Relaxed crystal structures

Zr3Cu4Si6 (I4/mmm), relaxed in PBE:
{"group": "I4/mmm", "cell": {"a": 3.731, "c": 28.294}, "sites": [["Zr", "2a", 0, 0, 0], ["Zr", "4e", 0, 0, 0.325], ["Cu", "8g", 0, 0.5, 0.0905], ["Si", "4d", 0, 0.5, 0.25], ["Si", "4e", 0, 0, 0.1464], ["Si", "4e", 0, 0, 0.4591]]}

ZrWSi (I4/mmm), relaxed in PBE:
{"group": "I4/mmm", "cell": {"a": 3.82, "c": 14.321}, "sites": [["W", "4c", 0, 0.5, 0], ["Zr", "4e", 0, 0, 0.327], ["Si", "4e", 0, 0, 0.1305]]}

ZrTa2Si (I41/amd), relaxed in PBE:
{"group": "I4_1/amd", "origin": 1, "cell": {"a": 3.872, "c": 39.318}, "sites": [["Zr", "8e", 0, 0, 0.2228], ["Si", "8e", 0, 0, 0.2944], ["Ta", "8e", 0, 0, 0.0946], ["Ta", "8e", 0, 0, 0.4068]]}

HfVSi (P4/nmm), relaxed in PBE:
{"group": "P4/nmm", "origin": 2, "cell": {"a": 3.662, "c": 7.174}, "sites": [["V", "2a", 0.75, 0.25, 0], ["Hf", "2c", 0.25, 0.25, 0.6392], ["Si", "2c", 0.25, 0.25, 0.2473]]}

Zr2Ta3OsSi2 (P4/mmm), relaxed in PBE:
{"group": "P4/mmm", "cell": {"a": 3.939, "c": 18.575}, "sites": [["Ta", "2f", 0, 0.5, 0], ["Si", "2g", 0, 0, 0.1041], ["Zr", "2h", 0.5, 0.5, 0.1372], ["Zr", "2g", 0, 0, 0.2543], ["Si", "2h", 0.5, 0.5, 0.2894], ["Ta", "4i", 0, 0.5, 0.3938], ["Os", "1b", 0, 0, 0.5], ["Os", "1d", 0.5, 0.5, 0.5]]}

ZrTa2Si (P4/mmm), no spin, relaxed in PBE:
{"group": "P4/mmm", "cell": {"a": 3.882, "c": 19.573}, "sites": [["Ta", "2f", 0, 0.5, 0], ["Si", "2g", 0, 0, 0.0996], ["Zr", "2h", 0.5, 0.5, 0.133], ["Zr", "2g", 0, 0, 0.2418], ["Si", "2h", 0.5, 0.5, 0.277], ["Ta", "4i", 0, 0.5, 0.3766], ["Ta", "1b", 0, 0, 0.5], ["Ta", "1d", 0.5, 0.5, 0.5]]}

HfZrTa4Si2 (I-4m2), relaxed in PBE:
{"group": "I-4m2", "cell": {"a": 3.867, "c": 39.161}, "sites": [["Zr", "4f", 0, 0.5, 0.0273], ["Si", "4f", 0, 0.5, 0.9553], ["Ta", "4e", 0, 0, 0.0951], ["Ta", "4e", 0, 0, 0.4064], ["Hf", "4e", 0, 0, 0.2229], ["Si", "4e", 0, 0, 0.2937], ["Ta", "4f", 0, 0.5, 0.1563], ["Ta", "4f", 0, 0.5, 0.8424]]}

ZrNbSi (I4/mmm), relaxed in PBE:
{"group": "I4/mmm", "cell": {"a": 3.837, "c": 14.824}, "sites": [["Nb", "4c", 0, 0.5, 0], ["Zr", "4e", 0, 0, 0.322], ["Si", "4e", 0, 0, 0.1338]]}

Zr7Ta5Si6 (P-4m2), relaxed in PBE:
{"group": "P-4m2", "cell": {"a": 3.865, "c": 22.292}, "sites": [["Zr", "1a", 0, 0, 0], ["Ta", "1b", 0.5, 0.5, 0], ["Si", "2g", 0, 0.5, 0.0904], ["Zr", "2g", 0, 0.5, 0.8773], ["Zr", "2g", 0, 0.5, 0.2175], ["Si", "2g", 0, 0.5, 0.753], ["Ta", "2e", 0, 0, 0.335], ["Ta", "2f", 0.5, 0.5, 0.3348], ["Si", "2g", 0, 0.5, 0.5774], ["Zr", "2g", 0, 0.5, 0.4519]]}

ZrReSi (I4/mmm), relaxed in PBE:
{"group": "I4/mmm", "cell": {"a": 3.922, "c": 13.458}, "sites": [["Re", "4c", 0, 0.5, 0], ["Zr", "4e", 0, 0, 0.3379], ["Si", "4e", 0, 0, 0.1246]]}

Zr3Ta2ReSi3 (P4/nmm), relaxed in PBE:
{"group": "P4/nmm", "origin": 2, "cell": {"a": 3.848, "c": 21.673}, "sites": [["Re", "2a", 0.75, 0.25, 0], ["Si", "2c", 0.25, 0.25, 0.0795], ["Zr", "2c", 0.25, 0.25, 0.8899], ["Zr", "2c", 0.25, 0.25, 0.2091], ["Si", "2c", 0.25, 0.25, 0.7602], ["Ta", "4f", 0.75, 0.25, 0.33], ["Si", "2c", 0.25, 0.25, 0.5798], ["Zr", "2c", 0.25, 0.25, 0.4505]]}
